Relaxed structures: P42/mnm MgH2(100) on R-3m Bi2Te3(0001)

5 cells of MgH2(100) on 4 of Bi2Te3(0001), with [010] along [1-210]; the film is strained by +1.9% and −1.7% in the plane and +0.1% along its normal. The learned potential PET-MAD placed the film on the substrate, for up to three pairs of terminations. DFT then relaxed up to 6 Å on each side of the interface, with the rest of the substrate held and the rest of the film rigid, and the same atoms of each slab alone.

The interface (24 Bi, 90 H, 45 Mg and 36 Te atoms), relaxed in r2SCAN+rVV10:
195
Lattice="4.3932 0 0 0 15.2184 0 0 0 64" pbc="T T F"
Te 0.007 0.005 6.561
Te 2.204 3.81 6.561
Te 0.007 7.614 6.561
Te 2.204 11.419 6.561
Bi 2.203 1.273 8.269
Bi 0.007 5.078 8.269
Bi 2.203 8.882 8.269
Bi 0.007 12.687 8.269
Te 0.003 2.54 10.333
Te 2.2 6.345 10.333
Te 0.003 10.149 10.333
Te 2.2 13.954 10.333
Bi 0 0 12.369
Bi 2.197 3.805 12.369
Bi 0 7.609 12.369
Bi 2.197 11.414 12.369
Te 2.197 1.268 14.088
Te 0 5.073 14.088
Te 2.197 8.877 14.088
Te 0 12.682 14.088
Te 0 2.536 17.101
Te 2.197 6.341 17.101
Te 0 10.146 17.101
Te 2.197 13.95 17.101
Bi 0 0 18.82
Bi 2.197 3.805 18.82
Bi 0 7.609 18.82
Bi 2.197 11.414 18.82
Te 2.197 1.268 20.858
Te 0 5.073 20.858
Te 2.197 8.877 20.858
Te 0 12.682 20.858
Bi 0 2.536 22.896
Bi 2.197 6.341 22.896
Bi 0 10.146 22.896
Bi 2.197 13.95 22.896
Te 0 0 24.615
Te 2.197 3.805 24.615
Te 0 7.609 24.615
Te 2.197 11.414 24.615
Te 2.197 1.268 27.628
Te 0 5.073 27.628
Te 2.197 8.877 27.628
Te 0 12.682 27.628
Bi 0 2.536 29.347
Bi 2.197 6.341 29.347
Bi 0 10.146 29.347
Bi 2.197 13.95 29.347
Te 4.376 0.001 31.397
Te 2.226 3.805 31.371
Te 4.368 7.613 31.371
Te 2.227 11.419 31.388
Bi 2.207 1.287 33.42
Bi 0.002 5.053 33.397
Bi 2.2 8.887 33.423
Bi 0.008 12.679 33.406
Te 4.353 2.555 35.142
Te 2.256 6.332 35.09
Te 4.344 10.135 35.143
Te 2.259 13.97 35.101
H 1.507 1.422 37.636
H 1.394 4.475 37.658
H 1.552 10.63 37.659
H 1.297 7.618 37.752
H 1.2 13.608 37.914
Mg 2.016 6.037 38.531
Mg 2.079 2.969 38.575
Mg 2.073 9.092 38.622
Mg 2.035 15.142 38.626
Mg 2.054 12.118 38.668
H 3.14 4.512 39.341
H 3.142 7.544 39.338
H 3.143 1.453 39.399
H 3.15 10.596 39.438
H 3.146 13.638 39.373
H 0.886 2.974 40.032
H 0.893 6.023 40.038
H 0.889 9.088 40.075
H 0.894 12.09 40.127
H 0.894 15.176 40.104
Mg 4.346 4.506 40.826
Mg 4.349 7.544 40.83
Mg 4.342 1.467 40.87
Mg 4.341 10.587 40.903
Mg 4.353 13.638 40.86
H 3.467 2.994 41.696
H 3.466 6.026 41.684
H 3.463 9.051 41.706
H 3.459 12.124 41.716
H 3.462 15.155 41.708
H 1.271 4.505 42.236
H 1.269 7.544 42.242
H 1.271 1.468 42.257
H 1.27 10.586 42.275
H 1.266 13.638 42.264
Mg 2.147 2.987 43.097
Mg 2.147 6.025 43.088
Mg 2.147 9.062 43.103
Mg 2.146 12.117 43.106
Mg 2.146 15.159 43.101
H 3.018 1.461 43.966
H 3.018 4.505 43.966
H 3.018 7.548 43.966
H 3.018 10.592 43.966
H 3.018 13.636 43.966
H 0.825 2.982 44.484
H 0.825 6.025 44.484
H 0.825 9.069 44.484
H 0.825 12.113 44.484
H 0.825 15.156 44.484
Mg 4.347 1.465 45.343
Mg 4.347 4.508 45.343
Mg 4.347 7.552 45.343
Mg 4.347 10.596 45.343
Mg 4.347 13.639 45.343
H 3.477 2.987 46.199
H 3.477 6.031 46.199
H 3.477 9.075 46.199
H 3.477 12.119 46.199
H 3.477 15.162 46.199
H 1.285 1.465 46.716
H 1.285 4.508 46.716
H 1.285 7.552 46.716
H 1.285 10.595 46.716
H 1.285 13.639 46.716
Mg 2.152 2.984 47.577
Mg 2.152 6.028 47.577
Mg 2.152 9.071 47.577
Mg 2.152 12.115 47.577
Mg 2.152 15.159 47.577
H 3.018 1.461 48.439
H 3.018 4.505 48.439
H 3.018 7.548 48.439
H 3.018 10.592 48.439
H 3.018 13.636 48.439
H 0.825 2.982 48.957
H 0.825 6.025 48.957
H 0.825 9.069 48.957
H 0.825 12.113 48.957
H 0.825 15.156 48.957
Mg 4.347 1.465 49.816
Mg 4.347 4.508 49.816
Mg 4.347 7.552 49.816
Mg 4.347 10.596 49.816
Mg 4.347 13.639 49.816
H 3.477 2.987 50.672
H 3.477 6.031 50.672
H 3.477 9.075 50.672
H 3.477 12.119 50.672
H 3.477 15.162 50.672
H 1.285 1.465 51.189
H 1.285 4.508 51.189
H 1.285 7.552 51.189
H 1.285 10.595 51.189
H 1.285 13.639 51.189
Mg 2.152 2.984 52.05
Mg 2.152 6.028 52.05
Mg 2.152 9.071 52.05
Mg 2.152 12.115 52.05
Mg 2.152 15.159 52.05
H 3.022 1.462 52.889
H 3.022 4.506 52.889
H 3.022 7.549 52.889
H 3.022 10.593 52.889
H 3.022 13.637 52.889
H 0.823 2.986 53.418
H 0.823 6.029 53.418
H 0.823 9.073 53.418
H 0.823 12.117 53.418
H 0.823 15.16 53.418
Mg 4.349 1.465 54.274
Mg 4.349 4.508 54.274
Mg 4.349 7.552 54.274
Mg 4.349 10.596 54.274
Mg 4.349 13.639 54.274
H 3.414 2.984 55.071
H 3.414 6.028 55.071
H 3.414 9.072 55.071
H 3.414 12.115 55.071
H 3.414 15.159 55.071
H 1.183 1.458 55.723
H 1.183 4.502 55.723
H 1.183 7.546 55.723
H 1.183 10.59 55.723
H 1.183 13.633 55.723
Mg 2.262 2.979 56.55
Mg 2.262 6.023 56.55
Mg 2.262 9.066 56.55
Mg 2.262 12.11 56.55
Mg 2.262 15.154 56.55
H 2.817 1.457 57.507
H 2.817 4.501 57.507
H 2.817 7.545 57.507
H 2.817 10.588 57.507
H 2.817 13.632 57.507

The strained slab of P42/mnm MgH2(100) alone (90 H and 45 Mg atoms), relaxed in r2SCAN+rVV10:
135
Lattice="4.3932 0 0 0 15.2184 0 0 0 33.6" pbc="T T F"
H 1.476 1.459 6.865
H 1.475 4.503 6.866
H 1.479 7.546 6.865
H 1.478 10.591 6.865
H 1.478 13.635 6.865
Mg 2.053 2.981 7.819
Mg 2.054 6.025 7.82
Mg 2.054 9.069 7.82
Mg 2.054 12.113 7.819
Mg 2.054 15.156 7.82
H 3.125 1.46 8.643
H 3.126 4.504 8.643
H 3.125 7.547 8.644
H 3.125 10.59 8.644
H 3.125 13.634 8.644
H 0.878 2.981 9.278
H 0.879 6.025 9.278
H 0.878 9.068 9.277
H 0.878 12.112 9.277
H 0.878 15.156 9.278
Mg 4.347 1.459 10.097
Mg 4.347 4.503 10.097
Mg 4.347 7.547 10.098
Mg 4.347 10.59 10.097
Mg 4.347 13.634 10.097
H 3.48 2.981 10.946
H 3.481 6.025 10.947
H 3.481 9.068 10.947
H 3.482 12.112 10.947
H 3.481 15.156 10.946
H 1.286 1.459 11.476
H 1.286 4.503 11.476
H 1.286 7.547 11.477
H 1.287 10.591 11.475
H 1.287 13.634 11.475
Mg 2.154 2.981 12.329
Mg 2.154 6.025 12.329
Mg 2.155 9.069 12.329
Mg 2.155 12.113 12.329
Mg 2.155 15.156 12.329
H 3.025 1.46 13.186
H 3.025 4.503 13.186
H 3.025 7.547 13.186
H 3.025 10.591 13.186
H 3.025 13.635 13.186
H 0.832 2.98 13.704
H 0.832 6.024 13.704
H 0.832 9.068 13.704
H 0.832 12.111 13.704
H 0.832 15.155 13.704
Mg 4.354 1.464 14.562
Mg 4.354 4.507 14.562
Mg 4.354 7.551 14.562
Mg 4.354 10.595 14.562
Mg 4.354 13.638 14.562
H 3.485 2.986 15.419
H 3.485 6.03 15.419
H 3.485 9.074 15.419
H 3.485 12.117 15.419
H 3.485 15.161 15.419
H 1.292 1.463 15.936
H 1.292 4.507 15.936
H 1.292 7.551 15.936
H 1.292 10.594 15.936
H 1.292 13.638 15.936
Mg 2.159 2.983 16.797
Mg 2.159 6.027 16.797
Mg 2.159 9.07 16.797
Mg 2.159 12.114 16.797
Mg 2.159 15.158 16.797
H 3.025 1.46 17.659
H 3.025 4.503 17.659
H 3.025 7.547 17.659
H 3.025 10.591 17.659
H 3.025 13.635 17.659
H 0.832 2.98 18.177
H 0.832 6.024 18.177
H 0.832 9.068 18.177
H 0.832 12.111 18.177
H 0.832 15.155 18.177
Mg 4.354 1.464 19.035
Mg 4.354 4.507 19.035
Mg 4.354 7.551 19.035
Mg 4.354 10.595 19.035
Mg 4.354 13.638 19.035
H 3.485 2.986 19.892
H 3.485 6.03 19.892
H 3.485 9.074 19.892
H 3.485 12.117 19.892
H 3.485 15.161 19.892
H 1.292 1.463 20.409
H 1.292 4.507 20.409
H 1.292 7.551 20.409
H 1.292 10.594 20.409
H 1.292 13.638 20.409
Mg 2.159 2.983 21.27
Mg 2.159 6.027 21.27
Mg 2.159 9.07 21.27
Mg 2.159 12.114 21.27
Mg 2.159 15.158 21.27
H 3.029 1.461 22.108
H 3.029 4.505 22.108
H 3.029 7.548 22.108
H 3.029 10.592 22.108
H 3.029 13.636 22.108
H 0.831 2.985 22.638
H 0.831 6.028 22.638
H 0.831 9.072 22.638
H 0.831 12.116 22.638
H 0.831 15.159 22.638
Mg 4.356 1.464 23.494
Mg 4.356 4.507 23.494
Mg 4.356 7.551 23.494
Mg 4.356 10.595 23.494
Mg 4.356 13.638 23.494
H 3.421 2.983 24.291
H 3.421 6.027 24.291
H 3.421 9.07 24.291
H 3.421 12.114 24.291
H 3.421 15.158 24.291
H 1.191 1.457 24.942
H 1.191 4.501 24.942
H 1.191 7.545 24.942
H 1.191 10.588 24.942
H 1.191 13.632 24.942
Mg 2.27 2.978 25.77
Mg 2.27 6.022 25.77
Mg 2.27 9.065 25.77
Mg 2.27 12.109 25.77
Mg 2.27 15.153 25.77
H 2.825 1.456 26.727
H 2.825 4.5 26.727
H 2.825 7.544 26.727
H 2.825 10.587 26.727
H 2.825 13.631 26.727
